Relaxed structures from a DFT study of these cases:
- HfCl4 adsorbed on a full inhibitor layer of bis(dimethylamino)dimethylsilane (bound by SiMe2(NMe2)2 + H* → SiC4H12N* + C2H7N; 2.0 per nm²) on amorphous TiO2 with 4.1 OH per nm²
- the reaction O-H* + HfCl4 → O-HfCl3* + HCl at a full inhibitor layer of bis(dimethylamino)dimethylsilane (bound by SiMe2(NMe2)2 + H* → SiC4H12N* + C2H7N; 2.0 per nm²) on amorphous TiO2 with 4.1 OH per nm²
- the reaction O-[C4H12NSi]* + HfCl4 → O-HfCl3* + [C4H12NSi]Cl* at a full inhibitor layer of bis(dimethylamino)dimethylsilane (bound by SiMe2(NMe2)2 + H* → SiC4H12N* + C2H7N; 2.0 per nm²) on amorphous TiO2 with 4.1 OH per nm²
- HfCl4 adsorbed on a full inhibitor layer of bis(dimethylamino)dimethylsilane (bound by SiMe2(NMe2)2 + H* → SiC4H12N* + C2H7N; 2.0 per nm²), less one molecule per cell, on amorphous TiO2 with 4.1 OH per nm²
- the reaction O-H* + HfCl4 → O-HfCl3* + HCl at a full inhibitor layer of bis(dimethylamino)dimethylsilane (bound by SiMe2(NMe2)2 + H* → SiC4H12N* + C2H7N; 2.0 per nm²), less one molecule per cell, on amorphous TiO2 with 4.1 OH per nm²
- the reaction O-[C4H12NSi]* + HfCl4 → O-HfCl3* + [C4H12NSi]Cl* at a full inhibitor layer of bis(dimethylamino)dimethylsilane (bound by SiMe2(NMe2)2 + H* → SiC4H12N* + C2H7N; 2.0 per nm²), less one molecule per cell, on amorphous TiO2 with 4.1 OH per nm²

They can include metastable forms and reference structures, such as a clean host or a free molecule. Learned potentials proposed many of the starting structures, and made any amorphous part.

A slab (C8Cl4H28HfN2O75Si2Ti36), relaxed in r2SCAN+rVV10 with the first 47 atoms held:
156
Lattice="13 0 0 -6.5 11.2583 0 0 0 27.5" pbc="T T F"
O 7.145 3.862 6
O -3.152 5.491 6.403
O 4.19 3.112 6.476
O 3.922 0.177 6.751
Ti 8.773 4.061 6.781
O -2.293 8.465 6.923
O 9.6 2.466 7.042
Ti 5.65 3.967 7.069
Ti -2.344 6.75 7.476
Ti 3.905 1.723 7.724
O 5.365 5.664 7.66
Ti -2.189 10.043 7.885
O -0.652 6.258 7.987
Ti 9.406 1.253 8.396
O 8.118 4.448 8.43
O 4.618 8.38 8.356
O 4.009 11.092 8.418
O 5.609 2.754 8.466
O 7.615 0.843 8.588
O 2.293 1.978 8.579
O -0.467 9.516 8.633
O -3.709 9.711 8.83
Ti 5.281 6.845 9.042
O 4.681 0.531 9.054
O -3.212 6.684 9.059
O 7.301 7.459 9.077
O 1.489 4.777 9.332
O 6.505 10.214 9.357
Ti 4.756 9.804 9.48
Ti 6.247 1.338 9.596
Ti 8.244 5.801 9.605
Ti 0.101 5.889 9.558
Ti -5.105 9.102 9.731
O 9.809 2.031 9.945
O 3.756 6.204 9.909
Ti 1.299 1.832 10.098
Ti 0.307 9.35 10.187
O 2.165 9.78 10.227
O -0.526 1.768 10.281
O 6.402 5.481 10.282
O 0.693 7.411 10.531
Ti 2.87 4.807 10.566
O -1.097 5.112 10.661
O 4.293 3.589 10.766
O 5.373 8.192 10.752
O -0.17 11.157 10.923
O 1.778 0.325 10.963
O 6.776 2.562 11.082
Ti 10.983 1.425 11.203
O 8.91 5.035 11.154
O -1.38 8.979 11.25
O 1.8 3.087 11.339
O 4.387 10.734 11.257
Ti 5.809 4.253 11.438
O -4.413 8.78 11.433
Ti -2.444 4.949 11.839
Ti 2.682 10.116 11.946
O 1.953 5.515 12.103
O 8.791 0.721 12.153
O 10.67 3.05 12.184
Ti 1.49 7.299 12.311
Ti -2.837 8.582 12.293
O 4.683 5.589 12.354
Ti 5.063 7.522 12.369
O 3.117 8.134 12.365
O 0.942 9.337 12.409
O -2.443 6.77 12.49
Ti 2.168 0.08 12.723
Ti 7.452 1.796 12.676
Ti -0.734 10.359 12.65
O -2.688 10.59 12.732
O 6.797 7.002 12.93
O 11.903 1.185 13.127
Ti 1.868 3.401 13.21
O 6.318 3.881 13.32
O 6.325 0.662 13.503
O 2.22 1.654 13.549
O 5.464 8.999 13.485
O -5.579 10.376 13.649
O -2.132 4.792 13.801
O 0.448 6.879 13.848
Ti -1.484 2.998 13.91
H 0.133 5.961 13.883
O -1.129 9.092 13.942
O 0.257 3.612 13.976
O -3.787 8.204 13.993
Ti 7.315 8.364 13.962
O 3.495 10.529 14.025
Ti 5.467 10.837 14.015
O 8.3 2.502 14.209
O 3.219 4.058 14.243
Ti 4.762 4.962 14.169
Ti -2.944 6.48 14.383
O 4.354 6.705 14.615
O 8.514 5.62 14.877
H 7.073 0.342 15.004
Ti 7.464 4.19 15.019
O 1.431 8.868 15.267
O 10.707 2.47 15.427
Ti -0.369 8.294 15.424
H 1.965 6.084 15.643
O -1.813 7.034 15.596
O 6.79 7.965 15.633
Ti 2.752 10 15.606
O 5.891 4.797 15.657
O 5.858 11.21 15.72
O 7.654 0.296 15.803
H 2.045 1.596 15.901
Ti 8.996 1.918 15.891
H -3.749 10.57 16.016
H -0.21 4.972 16.108
Ti 5.085 7.511 16.097
Cl 4.873 1.585 16.303
H 0.67 2.565 16.418
H -3.967 8.855 16.4
O 4.053 8.969 16.359
O 8.215 3.364 16.528
O 9.832 0.311 16.708
H 10.802 0.314 16.71
C 1.328 1.743 16.707
C 1.924 6.36 16.696
O -0.763 9.553 16.664
C -3.952 9.863 16.824
H 2.556 7.228 16.854
Si 0.329 0.233 17.093
C -0.236 5.421 17.102
N 0.533 6.695 17.075
H 2.308 5.527 17.295
H -1.273 5.594 17.371
Hf 6.143 0.017 17.504
H -3.119 9.911 17.529
N -5.197 10.165 17.499
H 1.889 2.042 17.596
H 5.408 5.688 17.612
O 5.012 6.569 17.644
H 0.223 4.71 17.8
H 7.469 8.181 18.121
H 11.644 1.526 18.379
H -1.923 7.932 18.415
C 12.189 0.59 18.526
C 7.505 9.196 18.534
Cl 1.473 9.277 18.626
Cl 7.793 1.32 18.695
Si 0.468 7.408 18.7
H 4.956 11.072 18.747
H 6.545 9.401 19.007
C -1.283 7.608 19.236
H -4.719 9.213 19.311
H -0.181 0.716 19.411
Cl -1.727 11.102 19.425
H 2.565 6.453 19.607
H -1.652 6.652 19.617
C 1.513 6.457 19.898
H 1.172 5.423 19.983
H -1.36 8.344 20.036
H 1.437 6.913 20.888

A slab (C8Cl4H28HfN2O75Si2Ti36), relaxed in r2SCAN+rVV10 with the first 47 atoms held:
156
Lattice="13 0 0 -6.5 11.2583 0 0 0 27.5" pbc="T T F"
O 7.145 3.862 6
O -3.152 5.491 6.403
O 4.19 3.112 6.476
O 3.922 0.177 6.751
Ti 8.773 4.061 6.781
O -2.293 8.465 6.923
O 9.6 2.466 7.042
Ti 5.65 3.967 7.069
Ti -2.344 6.75 7.476
Ti 3.905 1.723 7.724
O 5.365 5.664 7.66
Ti -2.189 10.043 7.885
O -0.652 6.258 7.987
Ti 9.406 1.253 8.396
O 8.118 4.448 8.43
O 4.618 8.38 8.356
O 4.009 11.092 8.418
O 5.609 2.754 8.466
O 7.615 0.843 8.588
O 2.293 1.978 8.579
O -0.467 9.516 8.633
O -3.709 9.711 8.83
Ti 5.281 6.845 9.042
O 4.681 0.531 9.054
O -3.212 6.684 9.059
O 7.301 7.459 9.077
O 1.489 4.777 9.332
O 6.505 10.214 9.357
Ti 4.756 9.804 9.48
Ti 6.247 1.338 9.596
Ti 8.244 5.801 9.605
Ti 0.101 5.889 9.558
Ti -5.105 9.102 9.731
O 9.809 2.031 9.945
O 3.756 6.204 9.909
Ti 1.299 1.832 10.098
Ti 0.307 9.35 10.187
O 2.165 9.78 10.227
O -0.526 1.768 10.281
O 6.402 5.481 10.282
O 0.693 7.411 10.531
Ti 2.87 4.807 10.566
O -1.097 5.112 10.661
O 4.293 3.589 10.766
O 5.373 8.192 10.752
O -0.17 11.157 10.923
O 1.778 0.325 10.963
O 6.777 2.561 11.085
Ti 10.983 1.425 11.204
O 8.911 5.034 11.153
O 1.798 3.087 11.34
O -1.378 8.978 11.251
O 4.387 10.735 11.257
Ti 5.81 4.252 11.437
O -4.417 8.779 11.434
Ti -2.443 4.947 11.839
Ti 2.683 10.113 11.948
O 1.952 5.516 12.103
O 8.792 0.72 12.157
O 10.669 3.049 12.189
O 4.681 5.588 12.35
Ti 1.49 7.3 12.31
Ti -2.839 8.583 12.29
Ti 5.064 7.519 12.369
O 3.118 8.136 12.362
O 0.943 9.338 12.409
O -2.443 6.77 12.487
Ti 2.17 0.08 12.722
Ti 7.453 1.796 12.68
Ti -0.734 10.359 12.651
O -2.687 10.589 12.729
O 6.799 6.998 12.924
O 11.905 1.184 13.13
Ti 1.868 3.399 13.211
O 6.315 3.884 13.321
O 6.323 0.662 13.504
O 2.226 1.654 13.549
O 5.473 8.999 13.48
O -5.575 10.377 13.651
O -2.122 4.794 13.8
O 0.437 6.882 13.839
Ti -1.484 2.996 13.914
H 0.116 5.966 13.874
O -1.127 9.101 13.95
O 0.259 3.606 13.983
O -3.78 8.208 13.992
Ti 7.321 8.361 13.956
O 3.502 10.521 14.022
Ti 5.472 10.836 14.013
O 8.293 2.501 14.217
O 3.221 4.056 14.241
Ti 4.764 4.963 14.164
Ti -2.934 6.483 14.381
O 4.355 6.709 14.602
O 8.519 5.626 14.862
H 7.077 0.342 14.997
Ti 7.467 4.2 15.017
O 1.435 8.866 15.258
O 10.698 2.472 15.427
Ti -0.365 8.297 15.426
H 1.899 6.023 15.586
O -1.804 7.033 15.597
O 6.799 7.957 15.627
Ti 2.761 9.992 15.604
O 5.895 4.82 15.654
O 5.861 11.212 15.72
O 7.657 0.295 15.799
H 2.034 1.6 15.893
Ti 8.988 1.923 15.906
Ti 5.096 7.496 16.092
H -3.703 10.589 16.071
H -0.259 4.974 16.169
Cl 4.876 1.583 16.315
O 4.067 8.957 16.342
H -3.936 8.866 16.404
H 0.673 2.564 16.456
O 8.219 3.389 16.525
C 1.916 6.319 16.634
O 9.845 0.308 16.692
H 10.816 0.318 16.667
C 1.335 1.735 16.716
H 2.574 7.176 16.741
O -0.757 9.552 16.671
C -3.931 9.863 16.854
Si 0.333 0.224 17.096
N 0.554 6.699 17.074
C -0.248 5.448 17.152
H 2.309 5.489 17.23
H -1.274 5.657 17.44
Hf 6.166 0.016 17.498
N -5.196 10.153 17.499
H 1.915 2.016 17.599
H 5.402 5.689 17.634
H -3.12 9.891 17.585
O 5.007 6.571 17.651
H 0.206 4.74 17.858
H 7.49 8.158 18.096
H 11.647 1.515 18.381
C 12.188 0.576 18.526
C 7.484 9.171 18.517
H -1.8 8.001 18.588
Cl 1.559 9.317 18.556
Cl 7.829 1.353 18.653
Si 0.595 7.425 18.695
H 4.949 11.06 18.734
H 6.499 9.35 18.947
C -1.115 7.624 19.349
H -4.776 9.201 19.328
H -0.188 0.692 19.416
H 2.767 6.525 19.453
Cl -1.654 11.095 19.452
H -1.478 6.657 19.706
C 1.738 6.5 19.818
H 1.432 5.456 19.919
H -1.125 8.321 20.187
H 1.718 6.951 20.812
